Relaxed crystal structures

Ca2Ti3O8 (C2/m), relaxed in PBE0:
{"group": "C2/m", "cell": {"a": 11.14, "b": 6.056, "c": 5.039, "beta": 110.5}, "sites": [["Ca", "4i", 0.275, 0, 0.8378], ["Ti", "2a", 0, 0, 0], ["Ti", "4h", 0, 0.2663, 0.5], ["O", "4i", 0.0987, 0, 0.4044], ["O", "4i", 0.3974, 0, 0.5479], ["O", "8j", 0.1031, 0.2197, 0.8921]]}

Ca2Ti3O8 (R-3m), relaxed in PBE0:
{"group": "R-3m", "cell": {"a": 5.956, "c": 15.623}, "sites": [["Ca", "6c", 0, 0, 0.1484], ["Ti", "9e", 0.5, 0, 0], ["O", "6c", 0, 0, 0.3974], ["O", "18h", 0.8169, 0.1831, 0.0677]]}

Mg2Ti3O8 (P-1), relaxed in PBE0:
{"group": "P-1", "cell": {"a": 5.847, "b": 5.028, "c": 5.597, "alpha": 62.34, "beta": 71.49, "gamma": 90.33}, "sites": [["Mg", "2i", 0.3737, 0.7677, 0.4373], ["Ti", "1a", 0, 0, 0], ["Ti", "2i", 0.243, 0.4634, 0.0657], ["O", "2i", 0.9265, 0.2165, 0.2246], ["O", "2i", 0.445, 0.2412, 0.245], ["O", "2i", 0.1758, 0.7204, 0.2188], ["O", "2i", 0.7023, 0.6894, 0.2226]]}

Mg3Nb2O8 (P2/c), relaxed in PBE0:
{"group": "P2/n", "cell": {"a": 9.662, "b": 6.065, "c": 5.052, "beta": 92.75}, "sites": [["Nb", "2e", 0.25, 0.1001, 0.25], ["Nb", "2f", 0.25, 0.7914, 0.75], ["Mg", "2e", 0.25, 0.5579, 0.25], ["Mg", "4g", 0.5345, 0.7027, 0.2173], ["O", "4g", 0.3583, 0.8148, 0.4269], ["O", "4g", 0.3571, 0.0461, 0.9352], ["O", "4g", 0.3639, 0.3084, 0.4179], ["O", "4g", 0.3734, 0.5884, 0.9323]]}

Mg2Ti3O8 (P-1), no spin, relaxed in PBE0:
{"group": "P-1", "cell": {"a": 5.904, "b": 4.995, "c": 9.736, "alpha": 76.92, "beta": 84.62, "gamma": 90.18}, "sites": [["Mg", "2i", 0.1805, 0.7443, 0.4645], ["Mg", "2i", 0.2494, 0.9427, 0.0329], ["Ti", "2i", 0.7022, 0.8171, 0.2798], ["Ti", "2i", 0.9676, 0.352, 0.2221], ["Ti", "2i", 0.4387, 0.3337, 0.2468], ["O", "2i", 0.6972, 0.1365, 0.3584], ["O", "2i", 0.1825, 0.1514, 0.3542], ["O", "2i", 0.9207, 0.6011, 0.3718], ["O", "2i", 0.4495, 0.6193, 0.3606], ["O", "2i", 0.7278, 0.5786, 0.1465], ["O", "2i", 0.2289, 0.5425, 0.1345], ["O", "2i", 0.9546, 0.0707, 0.1295], ["O", "2i", 0.5028, 0.0752, 0.1345]]}

Mg2Ti3O8 (P-1), relaxed in PBE0:
{"group": "P-1", "cell": {"a": 11.695, "b": 5.012, "c": 5.562, "alpha": 90.81, "beta": 56.59, "gamma": 90.41}, "sites": [["Mg", "2i", 0.692, 0.7572, 0.4534], ["Mg", "2i", 0.0816, 0.2497, 0.433], ["Ti", "2i", 0.0755, 0.75, 0.9331], ["Ti", "2i", 0.2948, 0.7516, 1.0278], ["Ti", "2i", 0.4509, 0.2512, 0.9256], ["O", "2i", 0.7515, 0.1053, 0.2216], ["O", "2i", 0.8904, 0.5838, 0.2419], ["O", "2i", 0.9922, 0.058, 0.2419], ["O", "2i", 0.1212, 0.6131, 0.2378], ["O", "2i", 0.2717, 0.0809, 0.2294], ["O", "2i", 0.3787, 0.5608, 0.218], ["O", "2i", 0.5043, 0.095, 0.2177], ["O", "2i", 0.6262, 0.5744, 0.2274]]}

Zn2Ti3O8 (P-1), relaxed in PBE0:
{"group": "P-1", "cell": {"a": 11.697, "b": 5.06, "c": 5.632, "alpha": 62.07, "beta": 72.31, "gamma": 89.9}, "sites": [["Zn", "2i", 0.742, 0.525, 0.439], ["Zn", "2i", 0.1327, 0.04, 0.415], ["Ti", "2i", 0.0519, 0.7199, 0.0589], ["Ti", "2i", 0.3153, 0.7782, 0.9332], ["Ti", "2i", 0.4273, 0.2348, 0.0259], ["O", "2i", 0.7833, 0.9832, 0.2448], ["O", "2i", 0.9133, 0.433, 0.2393], ["O", "2i", 0.0166, 0.9626, 0.232], ["O", "2i", 0.1613, 0.4993, 0.2253], ["O", "2i", 0.2881, 0.9357, 0.2347], ["O", "2i", 0.4022, 0.4752, 0.2046], ["O", "2i", 0.5336, 0.9701, 0.2092], ["O", "2i", 0.6466, 0.4713, 0.2248]]}

Mg2Ti3O8 (P4332), relaxed in PBE0:
{"group": "P4_332", "cell": {"a": 8.411}, "sites": [["Mg", "8c", 0.2543, 0.2543, 0.2543], ["Ti", "12d", 0.125, 0.3676, 0.8824], ["O", "8c", 0.3896, 0.3896, 0.3896], ["O", "24e", 0.1001, 0.1447, 0.3922]]}

Mg2Ti3O8 (P1), relaxed in PBE0:
{"group": "P1", "cell": {"a": 11.531, "b": 5.04, "c": 5.559, "alpha": 62.39, "beta": 72.62, "gamma": 90.56}, "sites": [["Mg", "1a", 0.93, 0.72, 0.56], ["Mg", "1a", 0.3087, 0.2381, 0.5373], ["Mg", "1a", 0.1928, 0.7892, 0.4206], ["Mg", "1a", 0.6769, 0.7989, 0.4227], ["Ti", "1a", -0.0068, 0.0305, 0.9359], ["Ti", "1a", 0.108, 0.4766, 0.056], ["Ti", "1a", 0.3747, 0.5408, 0.9105], ["Ti", "1a", 0.4901, -0.0005, -0.0039], ["Ti", "1a", 0.6355, 0.5012, 0.0261], ["Ti", "1a", 0.7986, 0.2694, 0.504], ["O", "1a", 0.9644, 0.1867, 0.2419], ["O", "1a", 0.0808, 0.7228, 0.2222], ["O", "1a", 0.2223, 0.258, 0.2223], ["O", "1a", 0.3495, 0.7021, 0.2092], ["O", "1a", 0.4685, 0.2388, 0.1868], ["O", "1a", 0.5886, 0.7376, 0.1955], ["O", "1a", 0.7153, 0.251, 0.2482], ["O", "1a", 0.8483, 0.6902, 0.2714], ["O", "1a", 0.0381, 0.79, 0.7608], ["O", "1a", 0.1388, 0.317, 0.7577], ["O", "1a", 0.2733, 0.7715, 0.7309], ["O", "1a", 0.4091, 0.29, 0.7544], ["O", "1a", 0.5284, 0.797, 0.756], ["O", "1a", 0.6566, 0.3238, 0.74], ["O", "1a", 0.764, 0.8178, 0.7074], ["O", "1a", 0.8984, 0.2587, 0.7344]]}
